Relaxed surfaces of GaGePt (F-43m)

Miller indices refer to the conventional cell with roughly a = 6.0 Å. A slab's termination, or an adsorbate's site, needn't be the most stable one. Unless it was free, the lattice is the bulk crystal's, which may come from another functional.

A (111) slab (3 Ga, 3 Ge and 3 Pt atoms), relaxed in RPBE with the first 3 atoms held:
9
Lattice="4.3033 0 0 -2.1516 3.7267 0 0 0 23.004" pbc="T T F"
Ge 2.152 1.242 10.624
Pt 0 0 11.502
Ga 0 2.484 12.38
Ge 0 2.484 7.191
Pt 2.152 1.242 8.006
Ga 0 0 8.829
Ge 0 0 14.167
Pt 0 2.484 15
Ga 2.152 1.242 15.809

A (111) slab with C added as an adsorbate (1 C, 9 Ga, 9 Ge and 9 Pt atoms), relaxed in RPBE with the first 18 atoms held:
28
Lattice="0 7.4535 0 -6.4549 3.7267 0 0 0 23.004" pbc="T T F"
Ga -2.152 1.242 5.945
Ga -4.303 4.969 5.945
Ga 0 4.969 5.945
Pt -4.303 2.484 6.754
Pt 0 2.484 6.754
Pt -2.152 6.211 6.754
Ge 0 0 7.587
Ge -2.152 3.727 7.587
Ge -4.303 7.453 7.587
Ga -4.303 2.484 9.374
Ga 0 2.484 9.374
Ga -2.152 6.211 9.374
Pt 0 0 10.252
Pt -2.152 3.727 10.252
Pt -4.303 7.453 10.252
Ge -2.152 1.242 11.13
Ge -4.303 4.969 11.13
Ge 0 4.969 11.13
Ga 0 7.446 12.834
Ga -2.184 3.922 12.942
Ga -4.271 7.649 12.942
Pt -2.042 1.417 13.762
Pt -4.412 5.144 13.762
Pt 0 5.117 13.787
C 0 1.667 14.137
Ge -4.223 2.567 14.551
Ge -2.232 6.294 14.551
Ge 0 3.129 15.385

A (111) slab with C added as an adsorbate (1 C, 9 Ga, 9 Ge and 9 Pt atoms), relaxed in RPBE with the first 18 atoms held:
28
Lattice="0 7.4535 0 -6.4549 3.7267 0 0 0 23.004" pbc="T T F"
Ga -2.152 1.242 5.945
Ga -4.303 4.969 5.945
Ga 0 4.969 5.945
Pt -4.303 2.484 6.754
Pt 0 2.484 6.754
Pt -2.152 6.211 6.754
Ge 0 0 7.587
Ge -2.152 3.727 7.587
Ge -4.303 7.453 7.587
Ga -4.303 2.484 9.374
Ga 0 2.484 9.374
Ga -2.152 6.211 9.374
Pt 0 0 10.252
Pt -2.152 3.727 10.252
Pt -4.303 7.453 10.252
Ge -2.152 1.242 11.13
Ge -4.303 4.969 11.13
Ge 0 4.969 11.13
Ga -6.283 3.702 12.755
Ga -2.324 3.521 13.023
Ga -4.386 7.636 13.019
Pt -0.192 4.967 13.722
Pt -2.01 8.444 13.676
Pt -4.351 5.03 13.758
Ge -0.075 2.558 14.531
C -0.84 6.918 14.732
Ge -2.522 6.069 15.19
Ge -5.384 3.108 15.302

A (111) slab with C added as an adsorbate (1 C, 9 Ga, 9 Ge and 9 Pt atoms), relaxed in RPBE with the first 18 atoms held:
28
Lattice="0 7.4535 0 -6.4549 3.7267 0 0 0 23.004" pbc="T T F"
Ge -4.303 2.484 5.941
Ge 0 2.484 5.941
Ge -2.152 6.211 5.941
Pt -2.152 1.242 6.756
Pt -4.303 4.969 6.756
Pt 0 4.969 6.756
Ga 0 0 7.579
Ga -2.152 3.727 7.579
Ga -4.303 7.453 7.579
Ge -2.152 1.242 9.374
Ge -4.303 4.969 9.374
Ge 0 4.969 9.374
Pt 0 0 10.252
Pt -2.152 3.727 10.252
Pt -4.303 7.453 10.252
Ga -4.303 2.484 11.13
Ga 0 2.484 11.13
Ga -2.152 6.211 11.13
Ge -2.324 3.706 12.836
Ge -4.131 7.432 12.836
Ge 0 7.226 12.913
Pt 0 3.304 13.632
Pt -2.238 6.045 13.87
Pt -4.217 9.772 13.87
C 0 1.411 14.265
Ga -4.431 4.838 14.719
Ga -2.024 8.565 14.719
Ga 0 5.455 15.169

A (111) slab (9 Ga, 9 Ge and 9 Pt atoms), relaxed in RPBE with the first 18 atoms held:
27
Lattice="0 7.4535 0 -6.4549 3.7267 0 0 0 23.004" pbc="T T F"
Ge -4.303 2.484 5.941
Ge 0 2.484 5.941
Ge -2.152 6.211 5.941
Pt -2.152 1.242 6.756
Pt -4.303 4.969 6.756
Pt 0 4.969 6.756
Ga 0 0 7.579
Ga -2.152 3.727 7.579
Ga -4.303 7.453 7.579
Ge -2.152 1.242 9.374
Ge -4.303 4.969 9.374
Ge 0 4.969 9.374
Pt 0 0 10.252
Pt -2.152 3.727 10.252
Pt -4.303 7.453 10.252
Ga -4.303 2.484 11.13
Ga 0 2.484 11.13
Ga -2.152 6.211 11.13
Ge 0 0.015 12.919
Ge -2.151 3.743 12.919
Ge -4.304 7.469 12.919
Pt -4.304 2.502 13.76
Pt 0 2.503 13.763
Pt -2.151 6.229 13.76
Ga -2.152 1.26 14.544
Ga -4.303 4.987 14.544
Ga 0 4.988 14.55

A (111) slab with CH3 added as an adsorbate (1 C, 9 Ga, 9 Ge, 3 H and 9 Pt atoms), relaxed in RPBE with the first 18 atoms held:
31
Lattice="0 7.4535 0 -6.4549 3.7267 0 0 0 23.004" pbc="T T F"
Ge -4.303 2.484 5.941
Ge 0 2.484 5.941
Ge -2.152 6.211 5.941
Pt -2.152 1.242 6.756
Pt -4.303 4.969 6.756
Pt 0 4.969 6.756
Ga 0 0 7.579
Ga -2.152 3.727 7.579
Ga -4.303 7.453 7.579
Ge -2.152 1.242 9.374
Ge -4.303 4.969 9.374
Ge 0 4.969 9.374
Pt 0 0 10.252
Pt -2.152 3.727 10.252
Pt -4.303 7.453 10.252
Ga -4.303 2.484 11.13
Ga 0 2.484 11.13
Ga -2.152 6.211 11.13
Ge -6.416 3.748 12.955
Ge -2.189 3.748 12.955
Ge -4.302 7.409 12.955
Pt -4.302 2.488 13.723
Pt -6.45 6.208 13.724
Pt -2.154 6.209 13.723
Ga -2.151 1.242 14.48
Ga -6.454 8.695 14.48
Ga -4.302 4.968 14.715
C -4.296 4.964 16.735
H -5.195 4.449 17.099
H -3.4 4.44 17.093
H -4.29 5.999 17.1

A (111) slab with CH3 added as an adsorbate (1 C, 9 Ga, 9 Ge, 3 H and 9 Pt atoms), relaxed in RPBE with the first 18 atoms held:
31
Lattice="0 7.4535 0 -6.4549 3.7267 0 0 0 23.004" pbc="T T F"
Ga -2.152 1.242 5.945
Ga -4.303 4.969 5.945
Ga 0 4.969 5.945
Pt -4.303 2.484 6.754
Pt 0 2.484 6.754
Pt -2.152 6.211 6.754
Ge 0 0 7.587
Ge -2.152 3.727 7.587
Ge -4.303 7.453 7.587
Ga -4.303 2.484 9.374
Ga 0 2.484 9.374
Ga -2.152 6.211 9.374
Pt 0 0 10.252
Pt -2.152 3.727 10.252
Pt -4.303 7.453 10.252
Ge -2.152 1.242 11.13
Ge -4.303 4.969 11.13
Ge 0 4.969 11.13
Ga -0.001 0.007 12.948
Ga -2.147 3.724 12.948
Ga -4.31 7.45 12.948
Pt -4.299 4.967 13.738
Pt -0.001 4.975 13.738
Pt -2.157 8.693 13.738
Ge -4.304 2.485 14.546
Ge -2.152 6.212 14.546
Ge -0.001 2.485 14.573
C -0.003 2.486 16.591
H -0.004 1.449 16.946
H -0.903 3.006 16.943
H -5.56 6.733 16.946
